Relaxed structures from a DFT study of Al(C2H5)(acac) adsorbed on Al/Ir-terminated IrAl(110)

They can include metastable forms and reference structures, such as a clean host or a free molecule. Learned potentials proposed many of the starting structures, and made any amorphous part.

A slab (Al57C7H12Ir56O2), relaxed in rev-vdW-DF2 with the first 56 atoms held:
134
Lattice="14.7277 0 0 -4.9092 12.1497 0 0 0 25" pbc="T T F"
Al 3.682 0 6
Al 11.046 0 6
Ir 1.227 0.868 6
Ir 8.591 0.868 6
Al 6.137 1.736 6
Al 13.5 1.736 6
Ir 3.682 2.603 6
Ir 11.046 2.603 6
Al 1.227 3.471 6
Al 8.591 3.471 6
Ir -1.227 4.339 6
Ir 6.137 4.339 6
Al 3.682 5.207 6
Al 11.046 5.207 6
Ir 1.227 6.075 6
Ir 8.591 6.075 6
Al -1.227 6.943 6
Al 6.137 6.943 6
Ir 3.682 7.811 6
Ir 11.046 7.811 6
Al 1.227 8.678 6
Al 8.591 8.678 6
Ir -1.227 9.546 6
Ir 6.137 9.546 6
Al -3.682 10.414 6
Al 3.682 10.414 6
Ir 1.227 11.282 6
Ir 8.591 11.282 6
Al 0 0 8.126
Al 7.364 0 8.126
Ir 4.909 0.868 8.126
Ir 12.273 0.868 8.126
Al 2.455 1.736 8.126
Al 9.819 1.736 8.126
Ir 0 2.603 8.126
Ir 7.364 2.603 8.126
Al 4.909 3.471 8.126
Al 12.273 3.471 8.126
Ir 2.455 4.339 8.126
Ir 9.819 4.339 8.126
Al 0 5.207 8.126
Al 7.364 5.207 8.126
Ir -2.455 6.075 8.126
Ir 4.909 6.075 8.126
Al 2.455 6.943 8.126
Al 9.819 6.943 8.126
Ir 0 7.811 8.126
Ir 7.364 7.811 8.126
Al -2.455 8.678 8.126
Al 4.909 8.678 8.126
Ir 2.455 9.546 8.126
Ir 9.819 9.546 8.126
Al 0 10.414 8.126
Al 7.364 10.414 8.126
Ir -2.455 11.282 8.126
Ir 4.909 11.282 8.126
Ir 1.239 0.871 10.207
Ir 8.58 0.901 10.207
Ir 11.041 2.604 10.202
Ir -1.228 4.329 10.197
Ir 6.146 4.331 10.216
Ir 1.222 6.061 10.185
Ir 8.598 6.067 10.194
Al 6.153 6.962 10.24
Ir 3.678 7.82 10.18
Ir 11.047 7.803 10.192
Ir -1.229 9.54 10.191
Ir 6.143 9.553 10.191
Ir 1.207 11.303 10.202
Ir 8.593 11.285 10.195
Al 11.043 0.007 10.253
Al 6.131 1.726 10.322
Al 13.5 1.73 10.27
Ir 3.693 2.578 10.257
Al 1.222 3.459 10.262
Al 8.586 3.464 10.306
Al 3.674 5.223 10.26
Al 11.047 5.199 10.262
Al -1.229 6.933 10.26
Al 1.225 8.667 10.259
Al 8.597 8.68 10.266
Al -3.692 10.408 10.251
Al 3.685 10.42 10.264
Al -1.231 12.148 10.284
Ir 4.924 6.188 12.229
Ir -2.486 11.25 12.249
Ir 12.26 0.855 12.27
Ir 0.007 2.587 12.274
Al 4.902 3.607 12.344
Ir 9.834 4.342 12.288
Ir 2.431 4.367 12.304
Ir 12.274 6.055 12.269
Ir -0.01 7.781 12.27
Ir 7.373 7.816 12.27
Ir 2.468 9.505 12.264
Ir 9.825 9.541 12.272
Ir 4.951 11.283 12.269
Ir 7.3 2.523 12.427
Al 7.408 5.221 12.438
Al 2.541 12.066 12.433
Ir 4.993 0.664 12.461
Al 9.808 1.742 12.521
Al 12.285 3.451 12.504
Al -0.005 5.196 12.52
Al 2.438 6.925 12.511
Al 9.827 6.957 12.514
Al -2.464 8.645 12.503
Al 4.932 8.727 12.532
Al 0.006 10.311 12.461
Al 7.39 10.404 12.529
Al 9.802 12.14 12.499
Al 2.449 1.734 12.662
O 5.14 3.689 14.184
C 6.212 2.715 14.344
C 4.215 0.976 14.522
C 5.598 1.359 14.483
O 3.132 1.897 14.48
Al 3.303 3.759 14.581
H -2.003 11.454 14.95
H 6.267 0.634 14.96
C -1.087 11.922 15.345
H 7.517 4.109 15.364
H -0.288 11.168 15.372
C 7.077 3.115 15.525
H 7.897 2.397 15.667
H 2.347 6.597 15.656
H 4.075 6.416 15.999
C 2.902 4.581 16.319
C 3.07 6.108 16.331
H 3.614 0.11 16.376
H 6.465 3.146 16.446
H 1.879 4.303 16.625
H 3.578 4.117 17.062
H 2.912 6.536 17.334

A slab (Al57C7H12Ir56O2), relaxed in rev-vdW-DF2 with the first 56 atoms held:
134
Lattice="14.7277 0 0 -4.9092 12.1497 0 0 0 25" pbc="T T F"
Al 3.682 0 6
Al 11.046 0 6
Ir 1.227 0.868 6
Ir 8.591 0.868 6
Al 6.137 1.736 6
Al 13.5 1.736 6
Ir 3.682 2.603 6
Ir 11.046 2.603 6
Al 1.227 3.471 6
Al 8.591 3.471 6
Ir -1.227 4.339 6
Ir 6.137 4.339 6
Al 3.682 5.207 6
Al 11.046 5.207 6
Ir 1.227 6.075 6
Ir 8.591 6.075 6
Al -1.227 6.943 6
Al 6.137 6.943 6
Ir 3.682 7.811 6
Ir 11.046 7.811 6
Al 1.227 8.678 6
Al 8.591 8.678 6
Ir -1.227 9.546 6
Ir 6.137 9.546 6
Al -3.682 10.414 6
Al 3.682 10.414 6
Ir 1.227 11.282 6
Ir 8.591 11.282 6
Al 0 0 8.126
Al 7.364 0 8.126
Ir 4.909 0.868 8.126
Ir 12.273 0.868 8.126
Al 2.455 1.736 8.126
Al 9.819 1.736 8.126
Ir 0 2.603 8.126
Ir 7.364 2.603 8.126
Al 4.909 3.471 8.126
Al 12.273 3.471 8.126
Ir 2.455 4.339 8.126
Ir 9.819 4.339 8.126
Al 0 5.207 8.126
Al 7.364 5.207 8.126
Ir -2.455 6.075 8.126
Ir 4.909 6.075 8.126
Al 2.455 6.943 8.126
Al 9.819 6.943 8.126
Ir 0 7.811 8.126
Ir 7.364 7.811 8.126
Al -2.455 8.678 8.126
Al 4.909 8.678 8.126
Ir 2.455 9.546 8.126
Ir 9.819 9.546 8.126
Al 0 10.414 8.126
Al 7.364 10.414 8.126
Ir -2.455 11.282 8.126
Ir 4.909 11.282 8.126
Ir 1.234 0.876 10.206
Ir 8.603 0.857 10.183
Al 13.497 1.729 10.249
Ir 11.052 2.606 10.191
Al 8.612 3.477 10.237
Ir -1.23 4.343 10.194
Ir 6.13 4.352 10.216
Ir 1.24 6.051 10.203
Ir 8.582 6.082 10.194
Ir 3.707 7.788 10.206
Ir 11.037 7.812 10.192
Ir 6.135 9.542 10.2
Ir -1.237 9.552 10.193
Ir 1.218 11.283 10.184
Ir 8.592 11.281 10.194
Al 6.151 1.723 10.261
Ir 3.662 2.622 10.258
Al 1.226 3.469 10.284
Al 3.67 5.205 10.323
Al 11.042 5.21 10.262
Al -1.233 6.95 10.261
Al 6.125 6.942 10.306
Al 1.228 8.683 10.261
Al 8.584 8.68 10.261
Al -3.687 10.416 10.269
Al 3.68 10.409 10.256
Al -1.239 12.148 10.264
Al 6.139 12.146 10.271
Ir -0.035 2.584 12.25
Ir 7.48 2.58 12.23
Ir 4.931 0.838 12.304
Ir 12.282 0.872 12.27
Al 5.037 3.42 12.344
Ir 9.815 4.341 12.267
Ir 12.246 6.091 12.27
Ir 7.368 7.831 12.288
Ir -0.036 7.853 12.266
Ir 9.797 9.54 12.27
Ir 2.462 9.577 12.269
Ir -2.471 11.29 12.275
Ir 4.901 11.271 12.273
Al 7.384 5.248 12.439
Ir 4.81 6.045 12.427
Al 2.398 7.047 12.434
Al 7.362 0.005 12.514
Al 9.87 1.717 12.53
Al 12.248 3.479 12.503
Ir 2.289 4.484 12.463
Al -0.092 5.257 12.459
Al 9.814 6.943 12.518
Al -2.482 8.691 12.506
Al 4.905 8.668 12.523
Al 0.007 10.426 12.518
Al 7.355 10.437 12.518
Al 9.81 12.135 12.507
Al 2.453 1.728 12.666
O 5.19 3.619 14.184
C 4.629 4.954 14.345
O 2.835 2.32 14.483
C 2.326 3.647 14.523
C 3.146 4.825 14.484
Al 4.649 1.863 14.582
H 0.316 2.966 14.952
H 2.684 5.697 14.961
C 1.06 3.676 15.346
H 0.613 4.68 15.373
H 6.378 5.72 15.365
C 5.294 5.637 15.526
H 6.997 0.009 15.64
H 4.891 6.649 15.668
H 7.412 1.693 16.001
C 6.783 0.848 16.325
C 5.29 1.207 16.319
H 1.31 3.369 16.377
H 5.12 5.05 16.447
H 4.683 0.337 16.623
H 5.084 1.997 17.065
H 7.135 0.543 17.324

A slab (Al57C7H12Ir56O2), relaxed in rev-vdW-DF2 with the first 56 atoms held:
134
Lattice="14.7277 0 0 -4.9092 12.1497 0 0 0 25" pbc="T T F"
Al 3.682 0 6
Al 11.046 0 6
Ir 1.227 0.868 6
Ir 8.591 0.868 6
Al 6.137 1.736 6
Al 13.5 1.736 6
Ir 3.682 2.603 6
Ir 11.046 2.603 6
Al 1.227 3.471 6
Al 8.591 3.471 6
Ir -1.227 4.339 6
Ir 6.137 4.339 6
Al 3.682 5.207 6
Al 11.046 5.207 6
Ir 1.227 6.075 6
Ir 8.591 6.075 6
Al -1.227 6.943 6
Al 6.137 6.943 6
Ir 3.682 7.811 6
Ir 11.046 7.811 6
Al 1.227 8.678 6
Al 8.591 8.678 6
Ir -1.227 9.546 6
Ir 6.137 9.546 6
Al -3.682 10.414 6
Al 3.682 10.414 6
Ir 1.227 11.282 6
Ir 8.591 11.282 6
Al 0 0 8.126
Al 7.364 0 8.126
Ir 4.909 0.868 8.126
Ir 12.273 0.868 8.126
Al 2.455 1.736 8.126
Al 9.819 1.736 8.126
Ir 0 2.603 8.126
Ir 7.364 2.603 8.126
Al 4.909 3.471 8.126
Al 12.273 3.471 8.126
Ir 2.455 4.339 8.126
Ir 9.819 4.339 8.126
Al 0 5.207 8.126
Al 7.364 5.207 8.126
Ir -2.455 6.075 8.126
Ir 4.909 6.075 8.126
Al 2.455 6.943 8.126
Al 9.819 6.943 8.126
Ir 0 7.811 8.126
Ir 7.364 7.811 8.126
Al -2.455 8.678 8.126
Al 4.909 8.678 8.126
Ir 2.455 9.546 8.126
Ir 9.819 9.546 8.126
Al 0 10.414 8.126
Al 7.364 10.414 8.126
Ir -2.455 11.282 8.126
Ir 4.909 11.282 8.126
Ir 1.239 0.871 10.208
Ir 8.579 0.902 10.208
Ir 11.041 2.604 10.202
Ir -1.228 4.329 10.197
Ir 6.146 4.33 10.216
Ir 1.223 6.06 10.186
Ir 8.598 6.067 10.194
Al 6.153 6.962 10.24
Ir 3.678 7.82 10.18
Ir 11.047 7.802 10.192
Ir -1.229 9.54 10.191
Ir 6.143 9.553 10.191
Ir 1.208 11.302 10.201
Ir 8.593 11.285 10.195
Al 11.044 0.007 10.253
Al 6.13 1.726 10.321
Al 13.5 1.73 10.269
Ir 3.693 2.578 10.26
Al 1.222 3.46 10.264
Al 8.586 3.464 10.305
Al 3.674 5.222 10.261
Al 11.046 5.199 10.262
Al -1.229 6.932 10.259
Al 1.225 8.666 10.258
Al 8.597 8.68 10.266
Al -3.692 10.408 10.25
Al 3.686 10.42 10.264
Al -1.231 12.148 10.284
Ir 4.925 6.188 12.229
Ir -2.486 11.248 12.248
Ir 12.261 0.855 12.27
Ir 0.006 2.586 12.274
Ir 9.834 4.341 12.288
Ir 2.432 4.369 12.309
Ir 12.274 6.054 12.268
Ir -0.01 7.78 12.269
Ir 7.374 7.817 12.27
Ir 2.468 9.504 12.264
Ir 9.825 9.541 12.271
Ir 4.952 11.283 12.268
Ir 7.297 2.522 12.425
Al 4.904 3.609 12.353
Al 7.407 5.221 12.438
Al 2.542 12.065 12.433
Ir 4.996 0.658 12.461
Al 9.808 1.742 12.52
Al 12.285 3.451 12.504
Al -0.005 5.194 12.52
Al 2.438 6.926 12.51
Al 9.826 6.956 12.514
Al -2.464 8.644 12.503
Al 4.933 8.728 12.531
Al 0.006 10.308 12.46
Al 7.391 10.404 12.529
Al 9.802 12.139 12.498
Al 2.449 1.732 12.656
O 5.138 3.682 14.197
C 6.21 2.706 14.345
C 4.212 0.968 14.519
C 5.595 1.352 14.484
O 3.129 1.887 14.467
Al 3.296 3.755 14.586
H -2.01 11.45 14.944
H 6.262 0.625 14.963
C -1.091 11.913 15.34
H 7.526 4.097 15.354
H -0.295 11.156 15.361
C 7.093 3.1 15.516
H 7.919 2.385 15.637
H 3.615 0.098 16.373
H 6.498 3.121 16.448
C 2.85 4.438 16.372
H 1.759 4.591 16.429
H 3.298 5.442 16.473
H 2.855 2.521 17.437
H 4.413 3.364 17.486
C 3.322 3.515 17.508
H 3.077 3.919 18.504

A slab (Al57C7H12Ir56O2), relaxed in rev-vdW-DF2 with the first 56 atoms held:
134
Lattice="14.7277 0 0 -4.9092 12.1497 0 0 0 25" pbc="T T F"
Al 3.682 0 6
Al 11.046 0 6
Ir 1.227 0.868 6
Ir 8.591 0.868 6
Al 6.137 1.736 6
Al 13.5 1.736 6
Ir 3.682 2.603 6
Ir 11.046 2.603 6
Al 1.227 3.471 6
Al 8.591 3.471 6
Ir -1.227 4.339 6
Ir 6.137 4.339 6
Al 3.682 5.207 6
Al 11.046 5.207 6
Ir 1.227 6.075 6
Ir 8.591 6.075 6
Al -1.227 6.943 6
Al 6.137 6.943 6
Ir 3.682 7.811 6
Ir 11.046 7.811 6
Al 1.227 8.678 6
Al 8.591 8.678 6
Ir -1.227 9.546 6
Ir 6.137 9.546 6
Al -3.682 10.414 6
Al 3.682 10.414 6
Ir 1.227 11.282 6
Ir 8.591 11.282 6
Al 0 0 8.126
Al 7.364 0 8.126
Ir 4.909 0.868 8.126
Ir 12.273 0.868 8.126
Al 2.455 1.736 8.126
Al 9.819 1.736 8.126
Ir 0 2.603 8.126
Ir 7.364 2.603 8.126
Al 4.909 3.471 8.126
Al 12.273 3.471 8.126
Ir 2.455 4.339 8.126
Ir 9.819 4.339 8.126
Al 0 5.207 8.126
Al 7.364 5.207 8.126
Ir -2.455 6.075 8.126
Ir 4.909 6.075 8.126
Al 2.455 6.943 8.126
Al 9.819 6.943 8.126
Ir 0 7.811 8.126
Ir 7.364 7.811 8.126
Al -2.455 8.678 8.126
Al 4.909 8.678 8.126
Ir 2.455 9.546 8.126
Ir 9.819 9.546 8.126
Al 0 10.414 8.126
Al 7.364 10.414 8.126
Ir -2.455 11.282 8.126
Ir 4.909 11.282 8.126
Ir 1.24 0.844 10.202
Ir 8.582 0.875 10.194
Ir 3.707 2.581 10.207
Ir 11.037 2.605 10.192
Ir -1.236 4.346 10.193
Ir 6.135 4.335 10.2
Ir 1.218 6.077 10.184
Ir 8.592 6.074 10.194
Ir 3.694 7.8 10.183
Ir 11.053 7.819 10.206
Al 8.588 8.672 10.249
Ir 6.143 9.549 10.191
Al 3.703 10.42 10.237
Ir 1.221 11.294 10.216
Ir 8.588 11.287 10.194
Al 11.042 0.004 10.262
Al 6.125 1.734 10.307
Al 13.495 1.743 10.261
Al 1.228 3.476 10.261
Al 8.583 3.473 10.261
Al 3.68 5.202 10.256
Al 11.041 5.209 10.269
Al -1.238 6.941 10.264
Al 6.139 6.939 10.271
Al 1.242 8.666 10.261
Ir -1.247 9.566 10.259
Al -3.683 10.412 10.283
Al -1.239 12.148 10.323
Ir 2.571 9.524 12.229
Ir 9.782 9.527 12.248
Ir 12.245 0.885 12.27
Ir -0.037 2.647 12.266
Ir 7.367 2.624 12.288
Ir 9.797 4.333 12.27
Ir 2.462 4.37 12.269
Ir 4.901 6.063 12.273
Ir 12.258 6.083 12.275
Ir 0.022 7.781 12.303
Ir 7.373 7.815 12.27
Al 0.13 10.363 12.349
Ir 4.906 11.284 12.267
Al 7.383 0.041 12.44
Ir 4.809 0.835 12.428
Al 2.398 1.841 12.435
Al 14.634 0.051 12.459
Al 9.813 1.736 12.518
Al 4.905 3.46 12.523
Al 12.245 3.485 12.508
Al 0.006 5.22 12.522
Al 7.354 5.23 12.518
Al 2.453 6.948 12.51
Al 9.81 6.928 12.507
Al 4.961 8.66 12.529
Al 7.338 10.422 12.503
Ir -2.623 11.431 12.462
Al -2.457 8.67 12.658
O 0.277 10.558 14.193
C -0.286 11.894 14.348
O -2.082 9.261 14.469
C -2.59 10.587 14.518
C -1.769 11.765 14.484
Al -0.265 8.804 14.582
H 10.127 9.905 14.946
H 2.678 0.485 14.963
C -3.855 10.613 15.343
H 6.369 0.517 15.368
H -4.301 11.617 15.375
C 5.286 0.431 15.528
H 4.88 1.443 15.667
H 0.433 5.956 15.799
C 0.252 8.076 16.33
H -1.18 6.407 16.372
H -3.604 10.3 16.372
H 0.202 11.996 16.45
C -0.104 6.593 16.521
H 1.337 8.23 16.466
H -0.242 8.691 17.105
H 0.154 6.23 17.529
